Relaxed structures from a DFT study of Ni substituting for Al at the asymmetric 52.2° grain boundary (3 -4 0)/(2 -11 10) (Σ75) in CsCl-type NiAl

They can include metastable forms and reference structures, such as a clean host or a free molecule. Learned potentials proposed many of the starting structures, and made any amorphous part.

A form of the boundary (Al145Ni161), relaxed in r2SCAN:
306
Lattice="8.5913 0 -0.0097 -2.8638 14.3188 -0.0021 1.7515 -5.8484 29.4904" pbc="T T T"
Al 0 0 0
Al 2.872 0.004 0.006
Al 2.823 14.304 -0.007
Ni 1.428 12.315 0.234
Ni -1.418 12.322 0.28
Ni 4.29 12.314 0.272
Al 0.021 10.327 0.691
Al 2.849 10.318 0.668
Al 5.717 10.328 0.687
Ni 1.401 8.299 0.936
Ni 4.298 8.319 0.939
Ni -1.428 8.33 0.973
Al -0.029 6.28 1.066
Al 2.857 6.288 1.078
Al 5.733 6.295 1.086
Ni 1.431 4.28 1.313
Ni 4.301 4.283 1.339
Ni 7.141 4.26 1.278
Al 0.007 2.278 1.715
Al 2.873 2.289 1.744
Al 5.736 2.279 1.749
Ni 1.456 0.293 2.009
Ni 4.324 0.286 2.025
Ni 7.164 0.282 2.012
Al 0.026 12.596 2.277
Al 2.863 12.586 2.25
Al 5.768 12.587 2.271
Ni -1.411 10.612 2.725
Ni 4.228 10.59 2.75
Ni 1.461 10.595 2.786
Al 2.813 8.587 2.886
Al 5.718 8.629 2.945
Al -0.013 8.615 2.968
Ni 1.37 6.552 3.054
Ni 4.278 6.591 3.072
Ni 7.144 6.6 3.088
Al -0.049 4.541 3.265
Al 2.872 4.549 3.322
Al 5.706 4.573 3.311
Ni 1.431 2.548 3.793
Ni 7.186 2.542 3.772
Ni 4.337 2.592 3.826
Al 0.025 0.555 4.008
Al 2.942 0.587 4.016
Al 5.787 0.52 4.084
Ni 4.364 12.836 4.133
Ni 1.459 12.847 4.191
Ni -1.351 12.883 4.279
Al 5.678 10.832 4.712
Al -0.003 10.936 4.783
Ni 4.153 8.832 4.866
Al 2.742 6.855 5.021
Ni 1.408 8.898 4.963
Ni -1.414 8.975 5.025
Ni 1.376 4.811 5.133
Al -0.075 6.863 5.132
Al 5.713 6.959 5.078
Al 2.834 10.93 5.077
Ni 7.096 4.872 5.164
Ni 4.272 4.888 5.317
Al 5.866 2.945 5.843
Ni 1.476 0.731 5.944
Al 2.852 2.786 5.893
Al 0.026 2.934 5.917
Ni 4.494 1.051 6.023
Ni 5.902 -1.188 6.087
Ni 7.294 0.882 6.051
Al 5.721 13.032 6.138
Al 3.214 -1.011 6.256
Ni 4.041 7.05 6.929
Ni -1.648 10.902 6.856
Ni 1.332 7.286 7.039
Al 5.257 9.149 6.999
Al 2.491 5.143 7.122
Ni -0.147 5.297 7.089
Ni 2.789 9.317 7.12
Al 0.289 9.52 7.127
Al 5.8 5.462 7.177
Ni -1.373 7.64 7.166
Ni 4.158 11.351 7.35
Ni 1.573 11.671 7.474
Ni 1.629 -1.325 7.917
Al 5.334 -0.084 7.982
Ni 7.585 -0.68 8.055
Ni 3.023 0.763 8.054
Al 0.62 1.09 8.135
Ni 6.857 1.847 8.315
Al 4.53 2.662 8.305
Ni 2.157 3.155 8.496
Al -0.146 3.679 8.734
Ni 3.906 5.152 8.91
Ni 6.199 4.272 9.036
Ni 5.367 7.164 9.039
Al 2.9 7.604 9.01
Ni 1.342 5.71 9.086
Al -0.97 6.323 9.098
Ni 0.495 8.277 9.231
Al 6.763 9.086 9.198
Ni -0.385 10.968 9.245
Ni 4.327 9.68 9.311
Al 1.976 10.297 9.332
Al 5.709 11.76 9.333
Al 3.572 -1.214 9.618
Ni 6.039 -1.883 9.657
Ni 1.228 -0.396 10.053
Al 7.448 0.183 10.163
Ni 5.027 0.803 10.156
Al 2.74 1.509 10.295
Ni 0.414 2.12 10.462
Al 6.597 2.677 10.627
Ni 4.248 3.452 10.664
Al 1.887 4.124 10.724
Ni -0.555 4.73 10.914
Al 5.599 5.529 10.915
Ni 3.213 6.167 11.038
Al 0.848 6.807 11.146
Ni 7.057 7.529 11.158
Al 4.689 8.17 11.193
Ni 2.317 8.789 11.236
Al -0.069 9.515 11.293
Ni 6.108 10.209 11.34
Al 3.734 10.816 11.482
Ni 1.348 11.497 11.497
Al 1.83 -2.183 11.616
Ni 8.04 -1.551 11.789
Al 5.629 -0.871 11.912
Ni 3.259 -0.208 11.995
Al 0.882 0.467 12.225
Ni 7.097 1.09 12.369
Al 4.699 1.791 12.399
Ni 2.33 2.487 12.5
Al -0.07 3.117 12.639
Ni 6.128 3.849 12.705
Al 3.728 4.525 12.801
Ni 1.304 5.156 12.898
Al 7.51 5.895 12.979
Ni 5.113 6.592 13.058
Al 2.721 7.233 13.151
Ni 0.307 7.953 13.211
Al 6.535 8.612 13.291
Ni 4.14 9.244 13.403
Al 1.784 9.902 13.444
Ni -0.588 10.58 13.504
Al 5.629 11.202 13.659
Ni 6.117 -2.482 13.756
Al 3.754 -1.812 13.833
Ni 1.403 -1.181 13.953
Al 7.592 -0.542 14.093
Ni 5.216 0.14 14.171
Al 2.827 0.823 14.256
Ni 0.441 1.468 14.39
Al 6.621 2.175 14.486
Ni 4.24 2.861 14.55
Al 1.834 3.528 14.662
Ni 8.019 4.23 14.735
Al 5.612 4.931 14.828
Ni 3.206 5.598 14.941
Al 0.825 6.284 15.004
Ni 7.005 6.991 15.1
Al 4.619 7.636 15.234
Ni 2.23 8.319 15.319
Al -0.146 9.002 15.397
Ni 6.043 9.641 15.538
Al 3.692 10.272 15.657
Ni 1.329 10.941 15.734
Al 1.817 -2.743 15.832
Ni 8.034 -2.12 15.986
Al 5.661 -1.442 16.047
Ni 3.306 -0.784 16.088
Al 0.911 -0.152 16.199
Ni 7.138 0.506 16.28
Al 4.724 1.227 16.339
Ni 2.332 1.867 16.432
Al -0.064 2.565 16.511
Ni 6.141 3.304 16.593
Al 3.717 3.934 16.689
Ni 1.318 4.611 16.785
Al 7.516 5.343 16.851
Ni 5.115 5.972 16.99
Al 2.747 6.668 17.091
Ni 0.348 7.37 17.122
Al 6.564 7.993 17.265
Ni 4.187 8.668 17.495
Al 1.817 9.331 17.578
Ni -0.595 10.01 17.701
Al 5.616 10.642 17.874
Ni 6.098 -3.038 17.993
Al 3.712 -2.357 18.008
Ni 1.338 -1.749 18.15
Al 7.515 -1.055 18.197
Ni 5.129 -0.33 18.254
Al 2.757 0.289 18.297
Ni 0.388 0.93 18.332
Al 6.598 1.652 18.344
Ni 4.233 2.292 18.453
Al 1.847 2.931 18.575
Ni 8.001 3.73 18.576
Al 5.559 4.335 18.766
Ni 3.198 5.007 18.826
Al 0.849 5.782 18.863
Ni 7.032 6.339 19.028
Al 4.706 6.95 19.196
Ni 2.419 7.656 19.334
Al -0.003 8.277 19.328
Ni 6.218 8.856 19.437
Ni 1.407 10.342 19.833
Al 3.874 9.673 19.872
Al 1.737 -3.301 20.157
Ni 7.831 -2.509 20.245
Al 5.47 -1.837 20.158
Ni 3.119 -1.22 20.18
Al 0.683 -0.626 20.292
Ni 6.951 0.183 20.259
Al 8.415 2.136 20.393
Ni 6.104 2.75 20.404
Al 4.546 0.856 20.48
Ni 2.078 1.296 20.451
Ni 1.247 4.187 20.454
Ni 3.54 3.307 20.58
Al 7.592 4.78 20.756
Ni 5.289 5.305 20.994
Al 2.916 5.798 21.185
Ni 0.589 6.612 21.175
Al 6.826 7.37 21.355
Ni 4.423 7.697 21.436
Ni -0.139 9.139 21.435
Al 2.112 8.543 21.508
Ni 5.816 9.784 21.574
Ni 5.872 -3.211 22.016
Ni 3.288 -2.892 22.14
Ni 8.819 0.82 22.324
Al 1.646 2.998 22.314
Al 7.157 -1.061 22.363
Ni 4.657 -0.858 22.37
Ni 7.592 3.162 22.401
Al 4.955 3.316 22.368
Al 2.189 -0.689 22.491
Ni 6.114 1.173 22.451
Ni 9.094 -2.442 22.634
Ni 3.405 1.41 22.561
Al 4.232 9.47 23.234
Al 1.725 -4.572 23.353
Ni 0.151 7.577 23.439
Ni 1.544 9.648 23.403
Ni 2.952 7.408 23.467
Ni 5.969 7.728 23.546
Al 1.58 5.514 23.647
Al 7.42 5.526 23.574
Al 4.594 5.673 23.597
Ni 3.174 3.572 24.173
Ni 0.35 3.587 24.326
Al 4.612 -2.47 24.414
Al 1.733 1.5 24.413
Al 7.521 1.597 24.358
Ni 6.07 3.648 24.357
Ni 8.86 -0.515 24.465
Ni 6.038 -0.439 24.528
Al 4.704 1.604 24.47
Ni 3.293 -0.373 24.624
Al 7.448 -2.477 24.707
Al 1.768 -2.372 24.778
Ni 8.797 -4.423 25.212
Ni 5.987 -4.387 25.299
Ni 3.082 -4.376 25.357
Al 1.659 7.94 25.407
Al 4.504 7.873 25.474
Al 7.421 7.904 25.482
Ni 0.26 5.918 25.718
Ni 3.108 5.868 25.664
Ni 6.015 5.912 25.697
Al 1.74 3.886 26.179
Al 4.574 3.911 26.168
Al 7.495 3.919 26.225
Ni 0.302 1.86 26.403
Ni 3.168 1.868 26.418
Ni 6.076 1.908 26.437
Al 1.728 -0.17 26.546
Al 7.459 -0.155 26.522
Al 4.633 -0.127 26.604
Ni 3.217 -2.13 26.74
Ni 5.985 -2.135 26.705
Ni 8.857 -2.153 26.765
Al 1.678 -4.127 27.22
Al 4.582 -4.127 27.24
Al 7.419 -4.136 27.213
Ni 0.281 8.178 27.478
Ni 3.122 8.173 27.465
Ni 5.99 8.166 27.481
Al 1.71 6.18 27.741
Al 4.573 6.17 27.746
Al 7.439 6.181 27.775
Ni 0.304 4.199 28.212
Ni 3.145 4.177 28.151
Ni 6.014 4.18 28.177
Al 1.713 2.164 28.404
Al 4.589 2.171 28.412
Al 7.475 2.179 28.424
Ni 8.874 0.129 28.517
Ni 3.148 0.141 28.551
Ni 6.045 0.16 28.555
Al 1.729 -1.869 28.803
Al 4.597 -1.858 28.822
Al 7.424 -1.867 28.799
Ni 3.156 -3.855 29.218
Ni 8.864 -3.863 29.21
Ni 6.018 -3.856 29.256

A form of the boundary (Al145Ni161), relaxed in r2SCAN:
306
Lattice="8.5913 0 -0.0058 -2.8638 14.3188 -0.0099 1.5946 -5.8973 29.5096" pbc="T T T"
Al 0 0 0
Al 2.87 0.006 0.002
Al 2.837 14.288 -0.006
Ni 1.428 12.319 0.235
Ni -1.417 12.326 0.262
Ni 4.29 12.309 0.277
Al 0.02 10.325 0.68
Al 2.85 10.318 0.664
Al 5.723 10.325 0.677
Ni 1.41 8.302 0.94
Ni 4.293 8.321 0.94
Ni -1.425 8.324 0.968
Al -0.023 6.282 1.07
Al 2.857 6.291 1.08
Al 5.727 6.299 1.087
Ni 1.431 4.283 1.325
Ni 4.301 4.286 1.341
Ni 7.14 4.27 1.284
Al 0.003 2.286 1.719
Al 2.873 2.294 1.74
Al 5.735 2.282 1.753
Ni 1.453 0.302 2.001
Ni 4.318 0.289 2.019
Ni 7.166 0.278 2.012
Al 0.017 12.599 2.268
Al 2.855 12.586 2.26
Al 5.778 12.588 2.259
Ni -1.397 10.606 2.713
Ni 4.246 10.599 2.727
Ni 1.44 10.593 2.767
Al 2.822 8.603 2.909
Al 5.719 8.626 2.941
Al -0.014 8.609 2.97
Ni 1.381 6.56 3.061
Ni 4.273 6.6 3.081
Ni 7.141 6.595 3.084
Al -0.051 4.548 3.281
Al 2.872 4.556 3.321
Al 5.705 4.577 3.315
Ni 7.177 2.548 3.784
Ni 1.429 2.564 3.784
Ni 4.34 2.592 3.823
Al 0.023 0.573 4.006
Al 2.929 0.599 4.009
Al 5.78 0.523 4.074
Ni 4.383 12.861 4.12
Ni 1.423 12.868 4.188
Ni -1.357 12.882 4.275
Al 5.7 10.847 4.679
Al 0.02 10.929 4.803
Ni 4.204 8.848 4.897
Al 2.827 10.916 4.929
Al 2.754 6.874 5.039
Ni 1.39 8.884 4.976
Ni -1.434 8.961 5.029
Ni 1.39 4.818 5.143
Al -0.077 6.851 5.126
Al 5.705 6.938 5.082
Ni 7.081 4.874 5.186
Ni 4.259 4.883 5.311
Ni 1.463 0.786 5.936
Al 2.863 2.796 5.882
Al 0.024 2.922 5.92
Al 5.858 2.932 5.854
Ni 4.493 1.032 6.029
Ni 7.264 0.855 6.068
Ni 2.999 13.084 6.054
Al 5.713 13.081 6.113
Al 3.142 -0.978 6.243
Ni -1.555 11.01 6.732
Ni 4.063 7.077 6.947
Ni 1.309 7.241 7.041
Al 2.515 5.146 7.131
Ni -0.14 5.236 7.098
Ni 7.14 7.475 7.107
Al 5.371 9.164 7.091
Ni 2.79 9.289 7.072
Al 0.115 9.359 7.14
Al 5.733 5.405 7.198
Ni 1.264 11.486 7.258
Al 3.702 11.419 7.582
Ni 1.583 -1.335 7.94
Al 5.338 -0.137 7.982
Ni 3.013 0.746 8.048
Ni 7.605 -0.816 8.123
Al 0.584 1.043 8.137
Ni 6.826 1.789 8.347
Al 4.497 2.631 8.316
Ni 2.109 3.137 8.463
Al -0.198 3.637 8.741
Ni 3.874 5.122 8.946
Al 2.846 7.58 9.01
Ni 6.156 4.222 9.056
Ni 1.304 5.671 9.088
Al -1.026 6.307 9.102
Ni 5.318 7.143 9.082
Ni 6.696 9.101 9.135
Ni 0.454 8.218 9.236
Ni -0.41 10.95 9.173
Ni 4.243 9.683 9.322
Al 1.876 10.273 9.309
Al 5.758 11.647 9.417
Al 3.491 -1.238 9.613
Ni 5.954 -1.875 9.777
Ni 1.129 -0.439 10.075
Al 7.375 0.145 10.196
Ni 4.952 0.747 10.161
Al 2.663 1.473 10.282
Ni 0.342 2.082 10.463
Al 6.53 2.63 10.648
Ni 4.189 3.395 10.679
Al 1.831 4.081 10.72
Ni -0.616 4.69 10.913
Al 5.537 5.488 10.922
Ni 3.147 6.135 11.048
Al 0.782 6.768 11.142
Ni 6.982 7.51 11.144
Al 4.619 8.138 11.189
Ni 2.234 8.767 11.226
Al -0.193 9.494 11.204
Ni 6.002 10.145 11.404
Al 3.649 10.789 11.513
Ni 1.263 11.476 11.488
Al 1.749 -2.218 11.627
Ni 7.966 -1.579 11.849
Al 5.549 -0.889 11.982
Ni 3.17 -0.238 11.988
Al 0.804 0.444 12.241
Ni 7.023 1.06 12.406
Al 4.629 1.749 12.418
Ni 2.267 2.45 12.501
Al -0.136 3.086 12.646
Ni 6.065 3.809 12.721
Al 3.663 4.486 12.805
Ni 1.242 5.12 12.891
Al 7.441 5.869 12.968
Ni 5.042 6.553 13.059
Al 2.651 7.204 13.141
Ni 0.231 7.939 13.175
Al 6.461 8.57 13.303
Ni 4.072 9.212 13.402
Al 1.71 9.878 13.421
Ni -0.655 10.542 13.467
Al 5.559 11.166 13.687
Ni 6.046 -2.51 13.802
Al 3.677 -1.838 13.837
Ni 1.329 -1.209 13.946
Al 7.522 -0.571 14.133
Ni 5.146 0.111 14.221
Al 2.755 0.793 14.267
Ni 0.371 1.448 14.406
Al 6.552 2.141 14.518
Ni 4.173 2.829 14.567
Al 1.764 3.497 14.668
Ni 7.947 4.199 14.747
Al 5.538 4.9 14.838
Ni 3.129 5.568 14.939
Al 0.75 6.256 14.988
Ni 6.931 6.949 15.1
Al 4.547 7.604 15.239
Ni 2.156 8.286 15.284
Al -0.22 8.968 15.373
Ni 5.973 9.606 15.559
Al 3.626 10.235 15.669
Ni 1.256 10.908 15.703
Al 1.743 -2.769 15.819
Ni 7.957 -2.145 16.039
Al 5.592 -1.48 16.085
Ni 3.23 -0.815 16.104
Al 0.841 -0.173 16.202
Ni 7.071 0.458 16.33
Al 4.651 1.193 16.365
Ni 2.26 1.844 16.447
Al -0.139 2.528 16.538
Ni 6.06 3.277 16.615
Al 3.639 3.911 16.701
Ni 1.237 4.588 16.785
Al 7.438 5.311 16.859
Ni 5.035 5.947 17.005
Al 2.673 6.648 17.088
Ni 0.279 7.337 17.099
Al 6.498 7.953 17.265
Ni 4.132 8.635 17.518
Al 1.753 9.286 17.524
Ni -0.664 9.976 17.657
Al 5.553 10.615 17.879
Ni 6.039 -3.079 18.018
Al 3.653 -2.392 17.993
Ni 1.3 -1.748 18.102
Al 7.495 -1.097 18.301
Ni 5.068 -0.369 18.28
Al 2.683 0.259 18.317
Ni 0.32 0.887 18.362
Al 6.52 1.629 18.364
Ni 4.155 2.262 18.458
Al 1.765 2.909 18.584
Ni 7.918 3.707 18.593
Al 5.471 4.316 18.786
Ni 3.113 5.002 18.827
Al 0.772 5.767 18.858
Ni 6.96 6.315 19.043
Al 4.639 6.924 19.223
Ni 2.35 7.65 19.344
Al -0.073 8.252 19.309
Ni 6.173 8.836 19.431
Ni 1.348 10.272 19.729
Al 3.811 9.635 19.893
Al 1.544 -3.25 20.089
Al 5.426 -1.876 20.197
Ni 3.059 -1.286 20.184
Ni 7.712 -2.553 20.333
Ni 6.848 0.179 20.269
Ni 0.606 -0.704 20.371
Ni 1.984 1.254 20.424
Al 8.328 2.09 20.404
Ni 5.998 2.726 20.417
Ni 1.146 4.175 20.45
Al 4.456 0.817 20.496
Ni 3.428 3.275 20.559
Al 7.5 4.76 20.765
Ni 5.193 5.26 21.043
Al 2.805 5.766 21.19
Ni 0.476 6.608 21.158
Al 6.718 7.354 21.369
Ni -0.303 9.213 21.383
Ni 4.289 7.651 21.457
Al 1.964 8.534 21.523
Ni 5.719 9.732 21.566
Al 3.6 -3.022 21.924
Ni 6.038 -3.089 22.248
Al 1.569 2.992 22.308
Al 7.187 -0.962 22.366
Ni 4.512 -0.892 22.434
Al 1.931 -0.767 22.415
Ni 0.162 0.922 22.399
Ni 7.443 3.161 22.408
Al 4.787 3.251 22.375
Ni 5.993 1.156 22.465
Ni 3.239 1.32 22.559
Ni 8.857 -2.613 22.774
Al 4.16 9.375 23.262
Ni 0.038 7.542 23.438
Al -1.275 9.634 23.383
Ni 4.303 -4.686 23.452
Ni 2.809 7.365 23.477
Al 7.278 5.475 23.586
Al 4.439 5.601 23.624
Ni 5.84 7.611 23.57
Al 1.445 5.465 23.652
Ni 3.043 3.514 24.195
Ni 0.221 3.523 24.32
Al 1.597 1.459 24.424
Al 7.379 1.546 24.38
Ni 5.912 3.579 24.363
Ni 8.736 -0.564 24.476
Ni 5.912 -0.487 24.53
Al 4.548 1.523 24.467
Al 4.475 -2.519 24.576
Ni 3.098 -0.451 24.608
Al 7.283 -2.532 24.703
Al 1.602 -2.45 24.827
Ni 8.659 -4.485 25.231
Ni 5.879 -4.471 25.318
Ni 2.919 -4.464 25.386
Al 1.522 7.874 25.431
Al 4.373 7.798 25.497
Al 7.279 7.824 25.5
Ni 0.125 5.849 25.721
Ni 2.963 5.805 25.683
Ni 5.873 5.833 25.722
Al 1.597 3.82 26.191
Al 4.43 3.841 26.185
Al 7.353 3.849 26.225
Ni 0.161 1.802 26.422
Ni 3.029 1.797 26.425
Ni 5.921 1.837 26.444
Al 7.316 -0.212 26.536
Al 1.583 -0.229 26.565
Al 4.48 -0.206 26.597
Ni 5.862 -2.196 26.738
Ni 3.056 -2.202 26.779
Ni 8.699 -2.209 26.793
Al 1.524 -4.191 27.247
Al 4.447 -4.189 27.246
Al 7.285 -4.202 27.238
Ni 0.136 8.119 27.494
Ni 2.985 8.108 27.486
Ni 5.85 8.095 27.504
Al 1.567 6.115 27.753
Al 4.429 6.103 27.765
Al 7.299 6.111 27.786
Ni 0.162 4.127 28.222
Ni 3.001 4.111 28.165
Ni 5.871 4.114 28.181
Al 1.575 2.098 28.419
Al 4.445 2.106 28.426
Al 7.325 2.115 28.436
Ni 8.727 0.073 28.538
Ni 3.009 0.076 28.566
Ni 5.892 0.095 28.566
Al 1.58 -1.928 28.829
Al 4.452 -1.921 28.842
Al 7.282 -1.928 28.826
Ni 3.012 -3.912 29.229
Ni 8.719 -3.929 29.243
Ni 5.874 -3.922 29.271

A form of the boundary (Al145Ni161), relaxed in r2SCAN:
306
Lattice="8.5913 0 0.0015 -2.8638 14.3188 0.0041 1.7454 -5.8862 29.4928" pbc="T T T"
Al 0 0 0
Al 2.874 0.007 0
Ni -1.413 12.325 0.233
Ni 1.43 12.31 0.18
Ni 4.285 12.308 0.245
Al 2.846 10.316 0.638
Al 0.024 10.323 0.655
Al 5.722 10.327 0.659
Ni 1.404 8.299 0.927
Ni 4.295 8.325 0.918
Ni -1.425 8.326 0.954
Al -0.026 6.28 1.073
Al 2.857 6.288 1.089
Al 5.726 6.3 1.096
Ni 7.133 4.268 1.298
Ni 1.438 4.277 1.351
Ni 4.297 4.288 1.383
Al 0 2.281 1.741
Al 2.878 2.299 1.796
Al 5.741 2.286 1.814
Ni 1.46 0.301 1.997
Ni 4.329 0.288 2.026
Ni 7.164 0.272 2.016
Al 0.027 12.593 2.221
Al 2.867 12.577 2.237
Al 5.773 12.583 2.241
Ni -1.393 10.608 2.702
Ni 1.44 10.578 2.743
Ni 4.242 10.589 2.713
Al 2.813 8.583 2.871
Al 5.721 8.621 2.924
Al -0.018 8.607 2.952
Ni 1.366 6.548 3.065
Ni 4.27 6.592 3.078
Ni 7.143 6.599 3.084
Al -0.062 4.54 3.271
Al 5.705 4.581 3.347
Al 2.868 4.543 3.379
Ni 1.398 2.561 3.82
Ni 4.38 2.617 3.943
Ni 7.208 2.555 3.853
Al 0.029 0.565 4.005
Al 2.957 0.614 4.008
Al 5.777 0.507 4.095
Ni 1.419 12.835 4.129
Ni 4.398 12.842 4.134
Ni -1.331 12.893 4.214
Al 5.707 10.818 4.663
Ni 4.158 8.804 4.838
Al -0.002 10.934 4.796
Ni 1.402 8.874 4.938
Al 2.828 10.907 4.909
Al 2.732 6.818 5.021
Ni -1.42 8.956 5.012
Al -0.079 6.874 5.13
Al 5.705 6.935 5.071
Ni 1.296 4.777 5.159
Ni 7.118 4.883 5.176
Ni 4.282 4.838 5.383
Ni 1.474 0.669 5.906
Al 2.739 2.746 5.943
Ni 7.304 0.741 6.026
Al 6.141 2.934 6.049
Ni 2.96 13.069 6.038
Ni 4.555 1.141 6.088
Al 5.79 12.99 6.116
Al 3.228 -0.951 6.198
Ni 0.117 2.858 6.242
Ni 4.009 7.036 6.929
Ni -1.629 10.853 6.866
Ni 1.328 7.265 7.043
Al 5.256 9.11 6.971
Al 2.451 5.12 7.119
Ni -0.208 5.348 7.091
Ni 2.788 9.325 7.068
Al 0.277 9.447 7.107
Al 5.791 5.502 7.198
Ni -1.387 7.639 7.166
Ni 1.277 11.639 7.48
Al 3.757 11.428 7.564
Ni 1.671 -1.373 7.911
Al 5.356 -0.152 7.977
Ni 7.629 -0.77 8.057
Ni 3.039 0.722 8.055
Al 0.625 1.08 8.072
Ni 6.855 1.79 8.264
Al 4.516 2.637 8.289
Ni 2.142 3.122 8.463
Al -0.153 3.638 8.634
Ni 3.897 5.125 8.887
Ni 6.197 4.222 8.998
Al 2.876 7.614 9.004
Ni 1.319 5.702 9.076
Al -0.998 6.311 9.113
Ni 5.329 7.168 9.056
Ni 0.464 8.256 9.241
Al 6.732 9.082 9.198
Ni 4.306 9.714 9.298
Ni -0.421 10.947 9.288
Al 1.92 10.285 9.357
Al 5.758 11.792 9.452
Al 3.563 -1.226 9.645
Ni 6.015 -1.869 9.752
Ni 1.247 -0.376 10.036
Al 7.47 0.158 10.161
Ni 5.058 0.779 10.15
Al 2.758 1.507 10.285
Ni 0.423 2.118 10.432
Al 6.614 2.656 10.607
Ni 4.268 3.43 10.653
Al 1.907 4.113 10.694
Ni -0.537 4.69 10.87
Al 5.609 5.502 10.893
Ni 3.232 6.164 11.012
Al 0.855 6.79 11.14
Ni 7.052 7.517 11.159
Al 4.689 8.169 11.201
Ni 2.316 8.779 11.233
Al -0.071 9.5 11.309
Ni 6.114 10.203 11.352
Al 3.741 10.809 11.511
Ni 1.355 11.496 11.522
Al 1.838 -2.179 11.642
Ni 8.058 -1.54 11.842
Al 5.641 -0.862 11.962
Ni 3.267 -0.204 12
Al 0.896 0.474 12.221
Ni 7.113 1.091 12.371
Al 4.715 1.787 12.399
Ni 2.352 2.49 12.496
Al -0.052 3.112 12.628
Ni 6.151 3.835 12.697
Al 3.749 4.518 12.788
Ni 1.329 5.14 12.88
Al 7.532 5.871 12.961
Ni 5.144 6.572 13.05
Al 2.747 7.215 13.139
Ni 0.329 7.929 13.206
Al 6.557 8.596 13.294
Ni 4.166 9.23 13.415
Al 1.805 9.886 13.441
Ni -0.561 10.572 13.518
Al 5.648 11.191 13.668
Ni 6.132 -2.49 13.786
Al 3.764 -1.811 13.837
Ni 1.406 -1.18 13.959
Al 7.599 -0.536 14.108
Ni 5.216 0.149 14.191
Al 2.832 0.828 14.263
Ni 0.447 1.477 14.393
Al 6.631 2.177 14.495
Ni 4.249 2.861 14.556
Al 1.847 3.525 14.665
Ni -0.557 4.221 14.747
Al 5.631 4.917 14.829
Ni 3.229 5.58 14.938
Al 0.847 6.265 15
Ni 7.031 6.965 15.102
Al 4.646 7.614 15.232
Ni 2.262 8.293 15.304
Al -0.121 8.978 15.386
Ni 6.072 9.622 15.535
Al 3.714 10.253 15.657
Ni 1.346 10.932 15.708
Al 1.83 -2.749 15.826
Ni 8.039 -2.13 15.976
Al 5.673 -1.444 16.053
Ni 3.313 -0.788 16.08
Al 0.921 -0.154 16.2
Ni 7.149 0.512 16.288
Al 4.731 1.227 16.356
Ni 2.334 1.87 16.445
Al -0.054 2.571 16.533
Ni 6.149 3.302 16.614
Al 3.729 3.924 16.707
Ni 1.327 4.607 16.797
Al 7.53 5.33 16.866
Ni 5.126 5.952 16.999
Al 2.763 6.655 17.095
Ni 0.365 7.351 17.124
Al 6.582 7.968 17.273
Ni 4.211 8.646 17.495
Al 1.837 9.304 17.532
Ni -0.58 9.982 17.653
Al 5.64 10.621 17.853
Ni 6.123 -3.054 17.973
Al 3.737 -2.367 17.984
Ni 1.364 -1.761 18.142
Al 7.549 -1.058 18.186
Ni 5.162 -0.337 18.261
Al 2.789 0.273 18.293
Ni 0.426 0.925 18.335
Al 6.623 1.652 18.354
Ni 4.246 2.277 18.483
Al 1.869 2.94 18.602
Ni 8.015 3.752 18.624
Al 5.571 4.329 18.801
Ni 3.21 5.012 18.842
Al 0.864 5.786 18.888
Ni 7.055 6.324 19.062
Al 4.72 6.935 19.209
Ni 2.421 7.663 19.344
Al 0.008 8.284 19.333
Ni 6.231 8.818 19.458
Ni 1.463 10.311 19.742
Al 3.915 9.668 19.85
Al 1.72 -3.35 20.043
Al 5.558 -1.843 20.137
Ni 7.899 -2.505 20.206
Ni 3.172 -1.272 20.197
Al 0.746 -0.64 20.296
Ni 7.014 0.186 20.253
Ni 2.149 1.274 20.438
Al 8.476 2.131 20.382
Ni 6.159 2.74 20.418
Al 4.602 0.828 20.49
Ni 1.281 4.22 20.496
Ni 3.581 3.317 20.607
Al 7.631 4.804 20.86
Ni 5.336 5.319 21.032
Al 2.962 5.805 21.205
Ni 0.623 6.652 21.23
Al 6.853 7.362 21.422
Ni 4.439 7.72 21.439
Ni -0.151 9.211 21.437
Al 2.122 8.594 21.517
Ni 5.807 9.815 21.583
Al 3.721 -2.986 21.931
Ni 6.201 -3.197 22.014
Ni 0.274 0.803 22.327
Al 1.688 2.94 22.297
Al 7.201 -1.005 22.387
Ni 4.69 -0.883 22.426
Ni 7.686 3.094 22.403
Al 5.028 3.322 22.375
Al 2.222 -0.668 22.523
Ni 6.15 1.176 22.452
Ni 9.107 -2.411 22.629
Ni 3.469 1.406 22.565
Ni 7.361 5.583 23.253
Al 4.25 9.393 23.296
Al 1.688 -4.548 23.379
Al 1.337 5.508 23.445
Ni 2.923 7.3 23.407
Ni 4.518 -4.627 23.457
Ni 0.174 7.7 23.469
Al 4.739 5.696 23.551
Ni 6.004 7.773 23.588
Ni 3.196 3.604 24.112
Ni 0.36 3.559 24.318
Ni 6.182 3.665 24.336
Al 1.773 1.507 24.424
Al 7.557 1.568 24.364
Ni 8.898 -0.514 24.483
Al 4.746 1.624 24.473
Al 4.65 -2.465 24.585
Ni 6.076 -0.432 24.556
Al 7.48 -2.492 24.698
Ni 3.32 -0.362 24.657
Al 1.771 -2.376 24.831
Ni 8.809 -4.451 25.28
Ni 3.08 -4.4 25.361
Ni 6.059 -4.393 25.366
Al 1.701 7.935 25.399
Al 4.521 7.828 25.486
Al 7.449 7.876 25.489
Ni 3.098 5.825 25.552
Ni 0.27 5.887 25.641
Ni 6.08 5.881 25.675
Al 1.773 3.861 26.148
Al 4.61 3.899 26.116
Al 7.54 3.902 26.224
Ni 0.335 1.843 26.411
Ni 3.209 1.849 26.416
Ni 6.112 1.894 26.43
Al 7.496 -0.165 26.542
Al 1.757 -0.179 26.57
Al 4.665 -0.141 26.623
Ni 8.871 -2.166 26.792
Ni 3.236 -2.147 26.781
Ni 6.038 -2.136 26.752
Al 7.451 -4.151 27.273
Al 1.705 -4.141 27.254
Al 4.611 -4.135 27.257
Ni 6.018 8.141 27.497
Ni 0.314 8.17 27.478
Ni 3.149 8.154 27.469
Al 4.6 6.143 27.699
Al 1.737 6.156 27.68
Al 7.478 6.161 27.754
Ni 3.181 4.154 28.111
Ni 6.04 4.165 28.144
Ni 0.345 4.174 28.197
Al 1.752 2.142 28.399
Al 4.621 2.154 28.405
Al 7.504 2.162 28.421
Ni 8.903 0.116 28.54
Ni 3.183 0.117 28.577
Ni 6.074 0.143 28.568
Al 1.756 -1.885 28.836
Al 7.454 -1.881 28.839
Al 4.632 -1.874 28.856
Ni 3.193 -3.866 29.25
Ni 6.048 -3.868 29.315
Ni 8.891 -3.883 29.262
Al 7.467 -5.884 29.49
